Relaxed structures: amorphous Sc0.8Sn0.2O1.6 on 4H-SiC

The learned potential PET-MAD made the insulator by melting and quenching. DFT then relaxed each cell, the stacks only partly.

A periodic stack with two interfaces, and hydrogen caps where the channel is cut (C120H24O76Sc32Si120Sn8), relaxed in r2SCAN:
380
Lattice="9.2284 5.328 0 -9.2284 5.328 0 0 0 46.3535" pbc="T T T"
Si -1.556 7.987 0.013
C -0.029 1.768 0.579
C 3.05 1.78 0.629
C -4.625 4.432 0.59
C 1.529 4.441 0.591
C 7.684 4.437 0.606
C -7.704 4.45 0.606
C -1.548 4.46 0.597
C 4.606 4.455 0.623
C -3.095 7.095 0.648
C -0.012 7.098 0.642
C 3.078 7.111 0.629
C 6.158 7.091 0.588
Si -3.074 1.777 2.48
Si -0.006 1.778 2.478
Si 3.071 1.783 2.497
Si -7.692 4.45 2.487
Si -4.617 4.443 2.482
Si 1.537 4.445 2.482
Si 7.69 4.449 2.491
Si -1.539 4.452 2.483
Si 4.612 4.452 2.495
Si -3.079 7.104 2.51
Si -0.001 7.105 2.505
Si 3.078 7.112 2.497
C -1.538 0.888 3.142
C 1.538 0.888 3.142
C -6.152 3.552 3.142
C -3.076 3.552 3.142
C 0 3.552 3.142
C 3.076 3.552 3.142
C 6.152 3.552 3.142
C -4.614 6.216 3.142
C -1.538 6.216 3.142
C 1.538 6.216 3.142
C 4.614 6.216 3.142
C 0 8.88 3.142
Si -1.538 0.888 5.036
Si 1.538 0.888 5.036
Si -6.152 3.552 5.036
Si -3.076 3.552 5.036
Si 0 3.552 5.036
Si 3.076 3.552 5.036
Si 6.152 3.552 5.036
Si -4.614 6.216 5.036
Si -1.538 6.216 5.036
Si 1.538 6.216 5.036
Si 4.614 6.216 5.036
Si 0 8.88 5.036
C -3.076 1.776 5.666
C 0 1.776 5.666
C 3.076 1.776 5.666
C -7.69 4.44 5.666
C -4.614 4.44 5.666
C -1.538 4.44 5.666
C 1.538 4.44 5.666
C 4.614 4.44 5.666
C 7.69 4.44 5.666
C -3.076 7.104 5.666
C 0 7.104 5.666
C 3.076 7.104 5.666
Si -3.076 1.776 7.554
Si 0 1.776 7.554
Si 3.076 1.776 7.554
Si -7.69 4.44 7.554
Si -4.614 4.44 7.554
Si -1.538 4.44 7.554
Si 1.538 4.44 7.554
Si 4.614 4.44 7.554
Si 7.69 4.44 7.554
Si -3.076 7.104 7.554
Si 0 7.104 7.554
Si 3.076 7.104 7.554
C 0 0 8.178
C -4.614 2.664 8.178
C -1.538 2.664 8.178
C 1.538 2.664 8.178
C 4.614 2.664 8.178
C -6.152 5.328 8.178
C -3.076 5.328 8.178
C 0 5.328 8.178
C 3.076 5.328 8.178
C 6.152 5.328 8.178
C -1.538 7.992 8.178
C 1.538 7.992 8.178
Si 0 0 10.071
Si -4.614 2.664 10.071
Si -1.538 2.664 10.071
Si 1.538 2.664 10.071
Si 4.614 2.664 10.071
Si -6.152 5.328 10.071
Si -3.076 5.328 10.071
Si 0 5.328 10.071
Si 3.076 5.328 10.071
Si 6.152 5.328 10.071
Si -1.538 7.992 10.071
Si 1.538 7.992 10.071
C -3.076 1.776 10.702
C 0 1.776 10.702
C 3.076 1.776 10.702
C -7.69 4.44 10.702
C -4.614 4.44 10.702
C -1.538 4.44 10.702
C 1.538 4.44 10.702
C 4.614 4.44 10.702
C 7.69 4.44 10.702
C -3.076 7.104 10.702
C 0 7.104 10.702
C 3.076 7.104 10.702
H -3.076 1.776 11.772
H 0 1.776 11.772
H 3.076 1.776 11.772
H -7.69 4.44 11.772
H -4.614 4.44 11.772
H -1.538 4.44 11.772
H 1.538 4.44 11.772
H 4.614 4.44 11.772
H 7.69 4.44 11.772
H -3.076 7.104 11.772
H 0 7.104 11.772
H 3.076 7.104 11.772
H -3.076 1.776 15.632
H 0 1.776 15.632
H 3.076 1.776 15.632
H -7.69 4.44 15.632
H -4.614 4.44 15.632
H -1.538 4.44 15.632
H 1.538 4.44 15.632
H 4.614 4.44 15.632
H 7.69 4.44 15.632
H -3.076 7.104 15.632
H 0 7.104 15.632
H 3.076 7.104 15.632
C -3.076 1.776 16.702
C 0 1.776 16.702
C 3.076 1.776 16.702
C -7.69 4.44 16.702
C -4.614 4.44 16.702
C -1.538 4.44 16.702
C 1.538 4.44 16.702
C 4.614 4.44 16.702
C 7.69 4.44 16.702
C -3.076 7.104 16.702
C 0 7.104 16.702
C 3.076 7.104 16.702
Si 0 0 17.333
Si -4.614 2.664 17.333
Si -1.538 2.664 17.333
Si 1.538 2.664 17.333
Si 4.614 2.664 17.333
Si -6.152 5.328 17.333
Si -3.076 5.328 17.333
Si 0 5.328 17.333
Si 3.076 5.328 17.333
Si 6.152 5.328 17.333
Si -1.538 7.992 17.333
Si 1.538 7.992 17.333
C 0 0 19.227
C -4.614 2.664 19.227
C -1.538 2.664 19.227
C 1.538 2.664 19.227
C 4.614 2.664 19.227
C -6.152 5.328 19.227
C -3.076 5.328 19.227
C 0 5.328 19.227
C 3.076 5.328 19.227
C 6.152 5.328 19.227
C -1.538 7.992 19.227
C 1.538 7.992 19.227
Si -3.076 1.776 19.85
Si 0 1.776 19.85
Si 3.076 1.776 19.85
Si -7.69 4.44 19.85
Si -4.614 4.44 19.85
Si -1.538 4.44 19.85
Si 1.538 4.44 19.85
Si 4.614 4.44 19.85
Si 7.69 4.44 19.85
Si -3.076 7.104 19.85
Si 0 7.104 19.85
Si 3.076 7.104 19.85
C -3.076 1.776 21.738
C 0 1.776 21.738
C 3.076 1.776 21.738
C -7.69 4.44 21.738
C -4.614 4.44 21.738
C -1.538 4.44 21.738
C 1.538 4.44 21.738
C 4.614 4.44 21.738
C 7.69 4.44 21.738
C -3.076 7.104 21.738
C 0 7.104 21.738
C 3.076 7.104 21.738
Si -1.538 0.888 22.369
Si 1.538 0.888 22.369
Si -6.152 3.552 22.369
Si -3.076 3.552 22.369
Si 0 3.552 22.369
Si 3.076 3.552 22.369
Si 6.152 3.552 22.369
Si -4.614 6.216 22.369
Si -1.538 6.216 22.369
Si 1.538 6.216 22.369
Si 4.614 6.216 22.369
Si 0 8.88 22.369
C -1.538 0.888 24.262
C 1.538 0.888 24.262
C -6.152 3.552 24.262
C -3.076 3.552 24.262
C 0 3.552 24.262
C 3.076 3.552 24.262
C 6.152 3.552 24.262
C -4.614 6.216 24.262
C -1.538 6.216 24.262
C 1.538 6.216 24.262
C 4.614 6.216 24.262
C 0 8.88 24.262
Si -3.069 1.779 24.891
Si 0.008 1.772 24.908
Si 3.079 1.778 24.91
Si -7.686 4.442 24.911
Si -4.613 4.444 24.907
Si -1.541 4.437 24.921
Si 1.536 4.434 24.9
Si 4.617 4.436 24.897
Si 7.692 4.443 24.9
Si -3.075 7.105 24.9
Si 0 7.105 24.905
Si 3.079 7.102 24.903
C 0.037 1.749 26.797
C -3.049 1.774 26.76
C -7.671 4.433 26.8
C -4.606 4.442 26.8
C -1.536 4.42 26.826
C 1.54 4.416 26.787
C 4.625 4.424 26.785
C -6.131 7.102 26.817
C -3.068 7.099 26.783
C 0.006 7.098 26.786
C 3.096 7.085 26.798
C -1.533 9.768 26.785
Si 1.554 2.641 27.447
Si -4.583 2.655 27.379
Si -6.145 5.329 27.444
Si 0.003 5.322 27.417
Si 3.079 5.305 27.393
Si 6.157 5.339 27.392
Si -4.584 7.984 27.441
Si -1.539 7.993 27.401
Si 1.56 7.98 27.441
Si 0.01 10.629 27.444
Si -1.491 2.624 27.451
Si -3.062 5.341 27.464
O -4.471 2.702 29.016
O 3.057 5.157 29.036
O 0.031 5.293 29.043
O 6.044 5.416 29.024
O -1.581 8.026 29.035
O 1.553 7.995 29.047
O -1.402 2.415 29.06
O 1.611 2.623 29.134
O -6.076 5.421 29.109
O -3.146 5.453 29.09
O -4.556 8.006 29.12
O 0.004 10.517 29.081
Sc -2.94 1.858 30.21
Sc -4.598 4.34 30.181
Sn 1.437 4.553 30.188
Sc 0.082 8.569 30.201
Sc 4.711 4.496 30.28
Sc -5.946 7.032 30.431
Sc -2.641 7.115 30.593
Sc 0.142 1.074 30.729
O -3.036 3.599 31.279
O 3.016 3.63 31.298
O -4.371 6.085 31.401
O 4.885 6.154 31.439
O -0.866 7.219 31.432
O 0.277 3.41 31.492
O 6.043 3.637 31.527
O 1.739 6.067 31.484
O 0.453 9.91 31.614
O -1.628 1.261 31.706
O 1.933 1.279 31.909
O -5.591 3.586 31.995
Sc 3.284 6.884 32.595
Sc -1.477 3.206 32.759
Sc 6.281 5.288 32.754
Sn 1.755 3.071 32.947
Sc 0.256 6.389 32.87
Sc -7.298 4.462 33.029
Sn -3.904 4.602 33.009
O -1.926 5.154 33.16
O 1.616 7.783 33.436
O 1.221 4.845 33.843
O -3.239 2.835 33.894
O 0.022 2.558 34.12
O 4.526 5.628 34.091
O -5.362 5.16 34.182
O 3.02 2.728 34.441
O 7.244 5.594 34.473
O -7.946 5.329 34.727
Sc -0.313 0.994 35.323
Sc 5.767 6.816 35.446
Sc 4.143 4.106 35.511
Sc -6.29 6.234 35.577
Sc 0.868 3.978 35.724
O 2.594 4.693 36.522
O 1.272 2.079 36.606
O -0.736 4.482 36.597
O -1.756 1.634 36.736
O -4.774 7.502 36.713
O -4.063 3.01 36.877
O 5.192 5.292 36.892
O -6.431 5.279 37.431
Sc -2.159 3.606 37.511
Sc -5.633 3.48 37.989
Sc 3.48 5.184 38.253
Sc 6.678 5.944 38.337
Sn 2.032 1.773 38.443
Sn -3.931 6.88 38.402
O -2.951 5.197 38.748
O 2.926 7.029 38.697
O -3.299 8.489 39.236
O -2.103 2.515 39.341
O 2.492 3.64 39.326
O -5.54 6.58 39.543
O 0.586 1.179 39.555
O 5.08 5.775 39.582
O 7.73 5.014 39.783
O -5.072 3.737 39.936
Sn 0.489 9.131 40.521
Sc -3.026 3.905 40.563
Sc 3.846 7.127 40.655
Sc -0.837 1.638 40.896
Sn 6.03 4.382 40.867
Sc -5.689 5.385 41.15
Sc 2.507 3.539 41.472
O 4.206 4.785 41.778
O -7.488 4.918 41.801
O -3.867 2.31 41.937
O -1.582 3.577 41.971
O 0.724 2.21 42.12
O -3.883 5.136 42.056
O 7.362 5.557 42.154
O 1.254 4.835 42.278
O -5.831 7.094 42.334
O 2.807 7.083 42.309
O -0.14 8.318 42.346
O -2.897 8.351 42.338
Sc 1.09 6.76 43.225
Sc 0.01 3.673 43.34
Sc -3.982 6.91 43.305
Sc -3.168 3.605 43.425
Sc -7.547 6.219 43.408
Sc 4.387 6.183 43.382
Sn -1.477 9.445 43.487
O -1.589 2.877 44.645
O 6.171 5.239 44.626
O 0.04 5.377 44.645
O -0.045 10.595 44.604
O 1.38 2.607 44.669
O -6.197 5.428 44.677
O -3.177 5.36 44.654
O 3.096 5.45 44.689
O 4.739 7.897 44.666
O 1.483 7.954 44.741
O 4.599 2.678 44.761
O -1.619 7.93 44.755
Si -1.555 2.708 46.267
Si 1.52 2.679 46.285
Si 4.594 2.694 46.344
Si 6.146 5.321 46.261
Si 9.214 5.326 46.264
Si -6.16 5.357 46.277
Si -3.098 5.361 46.286
Si -0.003 5.367 46.267
Si 3.066 5.361 46.293
Si 1.528 8.013 46.319
Si 4.61 7.992 46.293
